Relaxed point defects in InAlAs2 (Pna21)

Each is one defect in a periodic cell, named by the atoms that it adds and removes. Nearby atoms may have rearranged, and its site needn't be the most stable one. Unless it was free, the lattice is the bulk crystal's, which may come from another functional.

One Al vacancy (Al15As32In16, net moment 1 μB), relaxed in r2SCAN:
63
Lattice="-7.1765 -8.3087 6.8291 0 -16.6173 13.6582 14.3529 16.6173 0" pbc="T T T"
As 11.279 11.561 2.445
As 3.86 3.016 2.524
In 2.204 0.845 3.391
Al 6.64 7.254 3.365
In 10.154 9.354 3.36
Al -0.255 -0.929 3.493
As 6.692 7.413 5.848
As 3.111 -3.246 5.872
As -0.465 -0.926 5.937
As 10.266 5.082 5.867
As -4.307 -7.179 6.013
As 2.881 1.159 6.017
As -0.74 -5.298 6.088
As 6.481 3.035 6.053
Al 0.548 -7.262 6.836
In 0.642 -3.152 6.849
In 4.17 -1.005 6.802
Al 7.74 1.053 6.826
Al 4.139 3.122 6.802
In 7.824 5.188 6.836
Al -3.087 -5.182 6.902
In 11.358 7.25 6.897
As 0.528 -7.362 9.297
As 4.232 -5.113 9.317
As 7.693 0.954 9.298
As 11.318 3.189 9.288
As -6.448 -11.33 9.483
As -3.004 -9.355 9.527
As 0.657 -3.095 9.501
As 4.249 -1.145 9.455
Al -4.1 -11.433 10.221
Al -0.624 -9.316 10.23
In 3.007 -7.252 10.242
In -0.779 -5.256 10.223
Al 3.037 -3.155 10.228
Al 6.581 -1.035 10.237
In 10.164 1.007 10.248
In 6.545 3.137 10.262
As 3.091 -11.501 12.699
As -0.534 -9.246 12.702
As 10.278 -3.167 12.701
As 6.622 -0.923 12.706
As -0.643 -13.608 12.841
As -4.283 -15.479 12.897
As 2.907 -7.166 12.893
As 6.519 -5.286 12.891
Al 4.188 -5.206 13.649
In 7.804 -3.102 13.648
Al -3.004 -13.54 13.695
In 0.649 -11.397 13.688
In 4.227 -9.325 13.662
Al 7.779 -7.23 13.709
In 11.405 -0.994 13.711
As 0.572 -15.56 13.805
As 7.697 -7.358 16.142
As -6.433 -19.55 16.3
As -2.679 -17.648 16.348
As 0.679 -11.306 16.322
As 4.296 -9.479 16.307
In -0.383 -13.687 17.03
Al 3.017 -11.456 17.047
In 6.62 -5.136 17.014
Al -4.059 -19.638 17.063
